Relaxed surfaces of Sr8Fe8O23 (I4/mmm)

Miller indices refer to the conventional cell with roughly a = 10.9 Å, c = 7.7 Å. A slab's termination, or an adsorbate's site, needn't be the most stable one. Unless it was free, the lattice is the bulk crystal's, which may come from another functional.

A (411) slab (40 Fe, 115 O and 40 Sr atoms, net moment 79.7 μB), relaxed in r2SCAN with the first 83 atoms held:
195
Lattice="13.3139 0 0 2.1816 13.6651 0 0 0 29.1574" pbc="T T F"
O 8.938 8.249 11.912
O 4.231 3.982 12.099
O 11.068 4.141 12.065
O 8.843 10.976 12.11
O 1.989 10.868 12.223
O 6.657 0.001 12.402
Sr 4.418 6.847 12.405
Fe 7.749 6.833 12.412
Sr 11.078 6.828 12.385
Fe 14.399 6.855 12.41
O 2.198 13.647 12.389
O 13.508 2.78 12.582
O 6.645 2.69 12.692
O 4.433 9.53 12.739
O 11.21 9.642 12.708
O 6.545 5.403 12.902
Sr 4.423 12.22 13.031
Fe 7.732 12.228 13.021
Sr 10.989 12.275 13.017
Fe 14.41 12.262 13.017
O 13.184 5.48 13.119
O 2.282 1.384 13.226
O 8.837 1.267 13.291
O 6.618 8.104 13.337
O 13.383 8.324 13.301
Sr 8.865 3.924 13.567
Fe 5.531 3.959 13.647
Sr 2.201 3.995 13.73
Fe 12.182 3.979 13.663
O 6.63 10.79 13.652
O 2.237 6.651 14.014
O 13.241 13.309 13.97
O 6.642 13.476 13.974
O 8.771 6.485 14.12
O 11.228 2.436 14.168
Sr 2.271 9.307 14.298
Fe 12.172 9.319 14.278
Fe 5.53 9.352 14.279
Sr 8.852 9.367 14.278
O 4.519 2.499 14.408
O 4.424 5.226 14.606
O 1.994 11.897 14.595
O 8.83 12.056 14.561
O 10.883 5.118 14.718
Fe 3.33 1.083 14.907
Sr 6.659 1.078 14.881
Fe 9.98 1.105 14.906
Sr 13.313 1.097 14.901
O 4.42 7.916 14.898
O 11.093 7.897 14.885
O 11.27 10.695 15.077
O 13.327 3.78 15.235
O 6.791 3.892 15.204
O 4.408 10.605 15.187
O 4.308 13.318 15.398
Fe 3.313 6.478 15.517
Sr 6.57 6.525 15.512
Fe 9.991 6.512 15.513
Sr 13.317 6.47 15.527
O 10.947 13.395 15.615
O 13.359 9.299 15.722
O 2.199 2.354 15.833
O 8.964 2.574 15.797
O 6.6 9.182 15.786
O 2.211 5.04 16.147
Sr 6.627 11.839 16.063
Fe 3.294 11.874 16.143
Fe 9.945 11.894 16.159
Sr 13.277 11.91 16.226
O 11.132 0.901 16.51
O 8.822 7.559 16.466
O 2.223 7.726 16.47
O 4.352 0.734 16.616
O 8.991 10.351 16.663
Fe 1.11 3.602 16.775
Sr 4.433 3.617 16.774
Fe 7.753 3.569 16.774
Sr 11.165 3.557 16.794
O 2.282 10.414 16.903
O 10.889 6.147 17.091
O 4.411 6.306 17.056
O 2.187 13.141 17.102
O 8.646 13.033 17.214
O 6.625 1.443 7.644
O 13.367 0.705 7.932
O 6.588 7.011 8.129
O 13.232 6.741 8.207
Sr 2.159 1.878 8.588
Fe 5.422 1.601 8.841
Sr 8.817 1.934 8.752
O 4.302 0.07 8.86
Fe 12.244 1.558 8.938
O 8.736 4.45 9.121
O 13.103 11.353 9.092
O 2.041 4.21 9.234
O 11.165 2.927 9.35
Sr 8.803 7.157 9.304
O 11.069 0.272 9.405
Sr 2.146 7.143 9.361
Fe 12.115 7.141 9.4
Fe 5.529 7.215 9.415
O 4.278 2.879 9.595
Sr 2.01 12.235 9.565
O 2.118 9.745 9.697
O 11.023 5.737 9.794
O 4.434 5.783 9.819
O 8.659 9.831 9.768
Sr 8.833 12.48 9.997
Fe 12.182 12.459 10.007
O 11.03 8.412 10.063
O 4.515 8.541 10.053
Fe 5.44 12.766 10.076
O 6.589 1.629 10.213
O 13.499 1.954 10.196
Fe 3.319 4.341 10.449
Fe 9.904 4.32 10.442
O 4.276 11.398 10.438
Sr 13.191 4.4 10.544
O 10.924 11.22 10.466
O 8.772 0.143 10.606
Sr 6.606 4.306 10.592
O 2.332 0.588 10.724
O 6.736 7.13 10.731
O 13.301 7.099 10.786
O 8.905 2.838 11.112
Fe 3.229 9.696 11.073
Fe 9.877 9.718 11.057
Sr 13.227 9.703 11.055
Sr 6.593 9.711 11.278
O 2.161 5.401 11.442
O 6.69 12.404 11.396
O 8.837 5.622 11.491
O 2.347 8.121 11.728
O 13.157 12.245 11.681
Fe 1.082 1.415 11.824
Fe 7.771 1.417 11.787
Sr 11.036 1.449 11.843
Sr 4.518 1.468 11.937
Sr 11.119 8.995 17.237
Sr 4.425 9.066 17.299
O 6.633 2.194 17.401
O 13.363 2.201 17.357
Fe 14.411 8.991 17.354
Fe 7.704 9.062 17.372
O 13.35 4.831 17.645
O 6.837 4.954 17.58
O 4.47 11.778 17.59
O 13.147 7.49 17.859
O 11.04 11.742 17.919
Sr 2.157 0.663 17.978
Fe 5.635 0.737 18.039
Sr 8.965 0.738 18.078
Fe 12.205 0.747 18.08
O 8.936 3.6 18.144
O 6.453 7.703 18.063
O 13.165 10.1 18.246
O 6.668 10.477 18.215
Sr 2.232 6.11 18.501
O 13.262 12.918 18.634
O 2.109 3.435 18.653
Fe 12.278 6.078 18.713
Fe 5.624 6.175 18.702
Sr 8.947 6.127 18.79
O 11.161 2.083 18.916
O 2 8.558 19.023
O 4.352 1.742 19.062
O 4.617 4.586 19.274
O 11.246 4.673 19.302
O 8.673 8.831 19.289
Fe 12.372 11.465 19.28
Sr 8.809 11.607 19.288
O 13.313 0.684 19.44
Fe 5.543 11.451 19.411
Sr 2.33 11.812 19.439
O 6.562 0.476 19.464
Fe 3.579 3.202 19.665
Sr 13.181 3.227 19.727
O 11.144 7.491 19.719
Fe 9.923 3.276 19.827
O 4.284 7.275 19.791
O 4.31 10.004 19.836
Sr 6.93 3.315 19.871
O 13.456 5.986 20.001
O 4.684 12.819 19.954
O 6.703 6.078 20.055
O 10.959 10.43 20.243
O 8.942 1.952 20.28
Fe 3.245 8.616 20.303
Fe 10.156 8.839 20.302
Sr 6.434 8.679 20.361
Sr 13.378 8.672 20.472
O 6.726 11.189 20.646
O 13.452 11.189 20.575
O 9.014 4.446 20.687
O 2.265 8.986 21.607

A (431) slab (40 Fe, 115 O and 40 Sr atoms, net moment 81.2 μB), relaxed in r2SCAN with the first 77 atoms held:
195
Lattice="8.5955 0 0 -3.3741 25.2289 0 0 0 25.7699" pbc="T T F"
O 0.877 11.798 10.927
O 6.095 5.322 10.964
O 4.345 18.091 10.977
Fe 4.324 0.007 11.213
Sr 3.444 6.303 11.195
O -1.687 12.614 11.209
Fe 2.613 12.619 11.204
Sr 1.782 18.918 11.208
O 5.197 25.216 11.206
O 0.879 7.13 11.442
O -0.897 19.97 11.449
O 4.346 13.435 11.487
O 6.017 1.064 11.551
O 3.298 1.511 11.695
Fe 7.764 1.603 11.724
Sr 6.912 7.938 11.734
Fe 6.053 14.249 11.727
Sr 5.155 20.508 11.788
O 1.753 14.209 11.888
O 0.714 2.547 12.026
O -0.833 15.054 12.014
O 4.232 8.933 12.148
O 2.636 21.355 12.054
Sr 1.69 9.569 12.186
Fe 2.612 3.268 12.257
Fe 0.903 15.884 12.265
O 5.199 15.882 12.258
Sr 0.117 22.205 12.32
O -2.455 22.88 12.409
O 4.488 3.918 12.465
O -0.83 10.413 12.461
O 2.636 16.712 12.509
O 0.043 17.575 12.633
Sr 5.247 11.259 12.738
Fe 6.003 4.924 12.787
O 1.868 5.002 12.813
Fe 4.343 17.514 12.787
Sr 3.49 23.812 12.791
O 7.737 5.478 12.965
O 6.053 18.336 13.021
O 2.675 11.86 13.058
O 0.925 24.629 13.071
Sr 1.736 0.227 13.302
Fe 0.904 6.545 13.307
O 5.151 6.525 13.3
Sr 0.024 12.841 13.289
Fe -0.807 19.157 13.298
O 3.489 19.151 13.303
O 7.652 1.278 13.543
O 6.055 13.668 13.536
O 2.597 7.602 13.645
O 0.926 19.973 13.581
O -0.122 8.049 13.788
Fe 4.344 8.14 13.818
Sr 3.492 14.475 13.828
Fe 2.633 20.787 13.821
Sr 5.11 1.817 13.882
O -1.667 20.747 13.982
O 2.59 2.664 14.148
O 5.89 9.085 14.12
O 4.343 21.592 14.108
O 0.812 15.471 14.242
Sr -1.73 16.106 14.279
Sr 0.071 3.514 14.414
Fe -0.808 9.805 14.351
Fe -2.517 22.421 14.359
O 1.779 22.42 14.352
O 6.095 4.188 14.503
O 1.068 10.455 14.559
O 4.346 16.95 14.555
O -0.784 23.25 14.603
O 5.218 24.112 14.726
Sr 1.827 17.797 14.832
Sr 3.444 5.121 14.885
Fe 2.583 11.461 14.881
O 7.043 11.54 14.907
Fe 0.923 24.052 14.88
O 6.108 14.2 7.405
O 6.399 2.009 7.725
O -0.089 1.4 7.787
O 0.766 8.462 7.943
O 3.27 3.038 8.085
O -0.494 16.045 8.128
Fe 7.827 2.956 8.189
Fe 6.301 15.643 8.214
O -1.093 21.326 8.159
Sr 5.121 21.749 8.209
Sr 6.893 9.072 8.31
O 0.822 3.81 8.406
O 4.386 10.046 8.446
O 6.777 4.51 8.479
O 5.284 17.096 8.504
O 2.705 22.719 8.484
Fe 2.582 4.474 8.634
Sr 1.786 10.639 8.748
Fe 0.859 17.133 8.75
Sr 0.146 23.335 8.699
O 2.588 17.629 8.789
O 4.276 5.355 8.909
O -0.829 11.493 8.921
O -2.432 23.955 8.915
O 1.751 6.158 9.126
Fe 5.981 5.979 9.175
Sr 5.239 12.398 9.188
O 0.004 18.63 9.211
Fe 4.34 18.638 9.185
Sr 3.55 25.11 9.173
O 7.604 6.913 9.328
O 5.962 19.676 9.423
O 4.314 0.445 9.503
Sr 1.79 1.471 9.538
Fe 0.889 7.682 9.464
O 2.582 13.254 9.479
Fe -0.791 20.3 9.536
O 3.357 20.311 9.539
O 5.23 7.703 9.72
Sr 0.041 13.916 9.723
Sr 5.069 2.994 9.888
O 6.059 14.887 9.892
O 2.631 8.639 9.962
O 0.722 21.282 9.971
Fe 4.301 9.336 10.061
Fe 2.622 21.962 10.064
O 7.586 2.507 10.162
O 0.006 9.317 10.215
Sr 3.5 15.633 10.23
O 0.991 16.236 10.347
O 4.579 22.569 10.438
O 2.585 3.89 10.471
O 6.041 10.153 10.466
Sr 0.076 4.797 10.608
Fe -0.831 10.943 10.657
O 3.461 11.061 10.67
Sr -1.706 17.399 10.741
Fe -2.522 23.616 10.673
O 1.946 23.596 10.805
O -0.782 24.137 10.911
O 0.848 5.966 15.12
O 4.298 12.127 15.099
O -0.782 18.419 15.109
O 2.638 24.892 15.149
Sr 6.95 6.646 15.207
O 1.704 13.063 15.304
Sr 5.147 19.362 15.258
Fe 7.727 0.445 15.433
O 3.465 0.472 15.352
Fe 6.061 13.083 15.449
O 0.833 1.323 15.639
O 2.638 20.186 15.596
O 4.174 7.954 15.683
O -0.833 14.148 15.691
Fe 0.944 14.684 15.931
Sr 0.115 21.095 15.918
Fe 2.635 2.14 15.977
Sr 1.615 8.361 15.964
O 6.824 2.133 16.233
O 5.062 14.689 16.153
O 2.552 15.508 16.243
O 4.381 2.934 16.281
Fe 6.051 3.801 16.375
Fe 4.331 16.453 16.387
Sr 3.381 22.645 16.41
O -0.874 9.322 16.462
Sr 5.244 10.161 16.468
O -2.576 22.069 16.53
O 1.713 3.806 16.56
O 2.643 10.827 16.609
O 0.902 23.554 16.644
O 5.292 5.486 16.743
Sr -1.67 24.402 16.718
Sr 0.026 11.71 16.778
O 7.812 4.457 16.903
Fe 0.904 5.424 16.949
Fe -0.797 18.153 16.944
O -2.142 16.877 16.97
O 3.662 18.036 17.006
Sr 3.361 13.275 17.23
O 1.025 18.366 17.199
O 4.392 25.081 17.249
Sr 5.056 0.664 17.268
O 2.589 6.319 17.277
Fe 4.337 6.953 17.304
O 6.088 12.48 17.32
Fe 2.54 19.501 17.435
O 2.55 1.38 17.646
O 0.055 6.963 17.56
O 0.825 14.044 17.639
O -1.525 19.702 17.599
Sr 0.183 2.249 17.774
Fe 7.264 8.1 17.804
Sr -1.589 14.714 17.868
O 1.591 20.798 17.938
Fe -2.794 20.891 17.892
O 4.09 20.469 17.956
O 5.454 8.197 18.178

A (103) slab (40 Fe, 115 O and 40 Sr atoms, net moment 83.8 μB), relaxed in r2SCAN with the first 73 atoms held:
195
Lattice="10.8816 0 0 -5.4367 16.7662 0 0 0 27.6772" pbc="T T F"
O 1.298 9.806 11.581
O 10.862 0.019 11.748
Fe 2.737 8.366 11.745
O -1.282 9.812 11.654
Sr -2.709 16.755 11.746
O 5.44 -0.001 11.753
Sr 8.142 -0.001 11.75
O 4.14 6.949 11.846
Fe -2.711 8.386 11.754
O 6.748 6.983 11.91
O -1.356 7.039 12.07
O 1.32 7.015 12.074
O -2.849 14.235 12.295
Fe 0.005 5.74 12.373
Fe 5.432 5.753 12.404
Sr 5.453 14.108 12.368
Sr 0.007 14.206 12.354
O 2.837 14.228 12.359
O 4.12 4.425 12.511
O 6.712 4.448 12.451
O -1.338 4.431 12.678
O 1.337 4.405 12.688
Fe 2.719 3.079 13.001
Fe 8.181 3.067 12.997
Sr -2.808 11.466 12.997
Sr 2.811 11.461 13.003
O 5.444 11.47 12.997
O 6.78 1.741 13.31
O 4.102 1.76 13.31
Fe 0.005 0.425 13.582
Fe 5.436 0.434 13.619
O 1.307 1.741 13.55
O 9.603 1.737 13.554
Sr 0.011 8.737 13.643
Sr 5.444 8.839 13.612
O 2.841 8.714 13.679
O 8.052 8.713 13.655
O -1.311 15.921 13.921
O 1.37 15.904 13.926
O -4.141 15.979 14.07
O 4.161 15.985 14.143
O 0.001 6.172 14.241
Sr 2.703 6.172 14.239
O 5.423 6.192 14.237
Sr 8.17 6.162 14.235
Fe -2.702 14.539 14.234
Fe 2.732 14.559 14.243
O -1.299 13.122 14.335
O 1.309 13.156 14.399
O -4.119 13.188 14.563
O 4.086 13.212 14.559
Sr 0.004 3.612 14.842
O 2.835 3.635 14.848
O 8.03 3.642 14.784
Sr 5.451 3.515 14.857
O 1.273 10.621 14.94
Fe -0.007 11.926 14.893
Fe 5.448 11.913 14.862
O -1.319 10.598 15
O 4.105 10.604 15.166
O 6.779 10.578 15.177
Sr 2.808 0.868 15.492
O 5.442 0.877 15.486
Sr 8.071 0.873 15.486
Fe 2.742 9.24 15.486
Fe -2.72 9.252 15.49
O -1.337 7.933 15.799
O 1.341 7.914 15.799
O 4.164 7.91 16.043
O 6.75 7.914 16.039
Fe -0.003 6.607 16.108
Fe 5.447 6.598 16.071
Sr 0.005 15.012 16.101
O 3.364 8.608 7.496
O 7.513 8.645 7.527
O 0.008 15.676 8.105
O 1.281 6.211 8.232
Fe 2.761 7.219 8.202
Fe 8.1 7.235 8.221
Sr -2.499 15.838 8.246
Sr 2.518 15.836 8.249
O -1.294 6.239 8.268
O 4.152 6.131 8.609
O 6.704 6.129 8.617
Fe -0.009 4.823 8.682
O -2.653 13.195 8.68
O 2.657 13.179 8.696
Fe 5.432 4.785 8.754
O 1.336 3.613 8.948
O 9.535 3.633 8.874
Sr 0.004 13.214 8.902
Sr 5.448 13.157 8.894
O 4.115 3.578 9.121
O 9.539 0.818 9.232
O 6.734 3.608 9.178
O 0.006 10.568 9.17
O 1.405 0.857 9.31
Fe 2.726 2.307 9.328
Fe 8.199 2.304 9.339
Sr -2.715 10.574 9.279
Sr 2.709 10.551 9.285
O 5.453 10.681 9.307
O 6.886 0.832 9.53
O 4.034 0.852 9.523
Sr 5.434 8.087 9.726
O 2.497 8.052 9.825
Fe 0.018 16.386 9.808
Fe 5.435 16.452 9.828
Sr -0.002 7.91 9.94
O -2.531 8.073 9.859
O -4.188 15.1 9.869
O 4.162 15.079 9.93
O -1.385 14.973 10.245
O 1.386 14.974 10.259
Fe -2.685 13.636 10.506
Fe 2.705 13.64 10.506
Sr 2.636 5.244 10.552
Sr 8.23 5.246 10.552
O -0.006 5.327 10.555
O 4.1 12.398 10.837
O 6.81 12.394 10.821
Fe 0.009 10.96 11.013
O -1.274 12.304 11.001
O 1.3 12.32 11.034
Sr 5.444 2.533 11.114
Sr 0.02 2.66 11.088
Fe 5.436 11 11.099
O 2.582 2.542 11.195
O 8.336 2.541 11.191
O 4.084 9.732 11.381
O 6.818 9.726 11.397
Sr 5.445 14.919 16.119
O -2.638 14.864 16.229
O 2.642 14.869 16.203
O -1.356 5.313 16.449
O 1.35 5.324 16.453
O 6.734 5.385 16.528
Fe 8.158 3.962 16.711
O 4.169 5.411 16.681
O 5.418 12.341 16.688
O -0.045 12.385 16.713
O 9.597 2.537 16.783
Fe 2.743 3.979 16.757
Sr -2.724 12.393 16.768
Sr 2.695 12.398 16.76
O 1.313 2.553 16.868
O 4.094 2.624 17.015
O 6.831 2.666 16.973
Sr -0.015 9.859 17.238
O -2.618 9.764 17.27
O 2.559 9.809 17.273
Sr 5.478 9.816 17.307
Fe -0.011 1.334 17.396
Fe 5.434 1.303 17.37
O 1.27 0.035 17.452
O 9.573 0.026 17.475
O -1.351 16.734 17.647
O 1.33 16.754 17.622
Sr 8.256 7.074 18.015
Sr 2.68 7.008 18.051
Fe -2.701 15.325 18.085
Fe 2.696 15.343 18.082
Sr 0.017 4.262 18.404
O -4.192 14.129 18.378
O 4.137 14.13 18.371
O 2.613 4.243 18.546
O 8.277 4.223 18.461
Fe 5.413 12.734 18.542
O 1.234 14.11 18.461
Sr 5.449 4.31 18.569
O 0.062 6.808 18.558
Fe -0.013 12.736 18.6
O -1.285 14.073 18.553
Sr 8.184 1.684 18.94
O 1.296 11.522 18.894
O 6.84 11.515 18.851
Sr 2.681 1.693 18.956
O -1.341 11.447 18.959
O 4.126 11.525 18.985
Fe 2.754 10.245 19.095
Fe -2.735 10.274 19.131
O 5.456 1.745 19.184
O 4.172 8.75 19.15
O -0.025 1.788 19.268
O 6.817 8.927 19.469
O 6.492 6.341 19.581
O -1.474 8.894 19.604
Sr -0.005 15.928 19.63
Sr 5.435 15.953 19.573
O -2.821 16.082 19.709
O 2.781 16.069 19.715
Fe 5.477 7.759 19.808
Fe 0.076 8.078 19.86
O 1.598 8.957 19.852
O 4.353 6.447 20.178

A (001) slab (24 Fe, 69 O and 24 Sr atoms, net moment 47.9 μB), relaxed in r2SCAN with the first 59 atoms held:
117
Lattice="10.8816 0 0 -0.0023 10.8816 0 0 0 26.9212" pbc="T T F"
O 4.137 4.138 11.535
O 6.746 4.119 11.605
O 4.118 6.747 11.605
O 6.71 6.711 11.552
Fe 0.005 0.005 11.732
Fe 5.436 0.004 11.771
O 4.126 1.319 11.772
O 6.807 1.336 11.773
Fe 2.735 2.736 11.761
Fe 8.169 2.718 11.774
O 1.318 4.126 11.772
O 9.523 4.102 11.774
Fe 0.003 5.436 11.771
Fe 5.429 5.43 11.804
O 1.334 6.807 11.773
O 9.542 6.779 11.769
Fe 2.716 8.169 11.774
Fe 8.179 8.181 11.768
O 4.1 9.524 11.774
O 6.777 9.543 11.769
O 1.296 1.296 11.93
O 9.598 1.307 12.003
O 1.305 9.598 12.003
O 9.6 9.602 12.006
O 8.028 8.03 13.639
Sr 2.808 0.01 13.693
O 5.442 0 13.689
Sr 8.071 0.004 13.689
Sr 5.441 2.702 13.687
Sr 0.009 2.808 13.693
O 2.839 2.839 13.723
O 8.05 2.834 13.699
O -0.001 5.442 13.689
Sr 2.701 5.442 13.687
O 5.42 5.422 13.689
Sr 8.168 5.45 13.68
Sr 0.002 8.071 13.689
O 2.832 8.051 13.699
Sr 5.449 8.169 13.68
O 1.271 1.271 15.386
O 9.56 1.307 15.44
O 1.305 9.561 15.44
O 9.578 9.58 15.369
O 4.103 1.339 15.603
O 6.777 1.367 15.608
Fe 2.74 2.741 15.602
Fe 8.159 2.729 15.609
O 1.338 4.103 15.603
O 9.542 4.084 15.608
Fe 5.445 5.446 15.567
Fe 10.876 5.445 15.606
O 1.365 6.777 15.608
O 9.566 6.76 15.607
Fe 2.727 8.159 15.609
Fe 8.175 8.177 15.595
O 4.082 9.543 15.608
O 6.758 9.567 15.607
Fe 5.443 10.877 15.606
Fe 10.87 10.872 15.639
O 9.747 1.295 7.807
O 9.447 9.449 7.752
O 1.293 9.747 7.807
O 4.051 1.407 7.899
O 6.807 1.364 7.932
O 1.407 4.051 7.899
O 9.591 4.051 7.932
Fe 10.879 5.43 7.948
Fe 5.498 5.499 7.948
O 9.587 6.695 7.907
O 1.363 6.807 7.932
O 4.049 9.591 7.932
O 6.693 9.588 7.907
Fe 10.666 10.668 7.936
Fe 5.428 10.88 7.948
Fe 8.169 2.73 7.985
Fe 8.134 8.135 8.012
Fe 2.728 8.17 7.985
Fe 2.947 2.947 8.066
O 6.764 4.197 8.105
O 4.195 6.764 8.105
O 6.762 6.763 8.147
O 4.242 4.243 8.365
Sr 8.117 0.004 9.777
O 2.526 2.526 9.823
Sr 5.516 2.621 9.824
Sr 10.872 2.742 9.799
Sr 8.267 5.43 9.803
Sr 2.62 5.516 9.824
Sr 0.003 8.117 9.777
Sr 5.429 8.268 9.803
Sr 2.74 10.872 9.799
O 10.873 10.875 9.809
O 5.435 0.013 9.908
O 8.276 2.605 9.874
O 0.011 5.435 9.908
O 2.604 8.276 9.874
O 8.264 8.266 9.889
O 6.778 6.78 15.62
O 4.123 4.124 15.668
O 6.858 4.051 15.66
O 4.049 6.859 15.66
Sr 2.691 0.002 17.275
Sr 0.002 2.691 17.275
Sr 5.455 2.743 17.304
Sr 2.742 5.455 17.304
Sr 8.144 5.467 17.309
Sr 5.465 8.145 17.309
Sr 10.871 8.181 17.288
Sr 8.178 10.873 17.288
O 5.434 0.015 17.474
O 2.641 2.641 17.469
O 8.248 2.629 17.475
O 0.013 5.434 17.474
O 5.471 5.472 17.547
O 2.627 8.249 17.475
O 8.219 8.221 17.511
O 10.867 10.869 17.565
